Relaxed structures from a DFT study of gaseous RuF(CO)4; name: tetracarbonylfluororuthenium

They can include metastable forms and fragments. An ion may have rearranged or come apart. Learned potentials proposed many of the starting structures.

The neutral form of RuF(CO)4 (4 C, 1 F, 4 O and 1 Ru atoms, doublet), relaxed in ωB97X-D3(BJ):
10
pbc="F F F"
Ru 0.361 0.016 0.185
F 2.186 0.602 -0.326
C -0.521 0.415 -1.508
O -1.079 0.63 -2.47
C -1.215 -0.628 1.011
O -2.158 -1.017 1.516
C 0.142 1.803 1.008
O 0.03 2.844 1.431
C 0.951 -1.819 -0.269
O 1.303 -2.847 -0.577

The cation of RuF(CO)4 (4 C, 1 F, 4 O and 1 Ru atoms, charge +1, singlet), relaxed in ωB97X-D3(BJ):
10
pbc="F F F"
Ru 0.421 0.011 0.238
F 2.244 0.505 0.001
C -0.55 0.34 -1.317
O -1.092 0.557 -2.279
C -1.242 -0.638 1.018
O -2.179 -1.021 1.504
C 0.128 1.91 0.88
O 0.001 2.968 1.21
C 0.968 -1.821 -0.433
O 1.301 -2.812 -0.823

The anion of RuF(CO)4 (4 C, 1 F, 4 O and 1 Ru atoms, charge -1, singlet), relaxed in ωB97X-D3(BJ):
10
pbc="F F F"
Ru 0.178 0.075 -0.096
F 1.886 0.784 -1.023
C -0.764 0.433 -1.752
O -1.337 0.639 -2.727
C -1.347 -0.56 0.729
O -2.302 -0.957 1.243
C 0.406 1.489 1.21
O 0.53 2.323 1.99
C 1.107 -1.61 0.14
O 1.644 -2.615 0.288
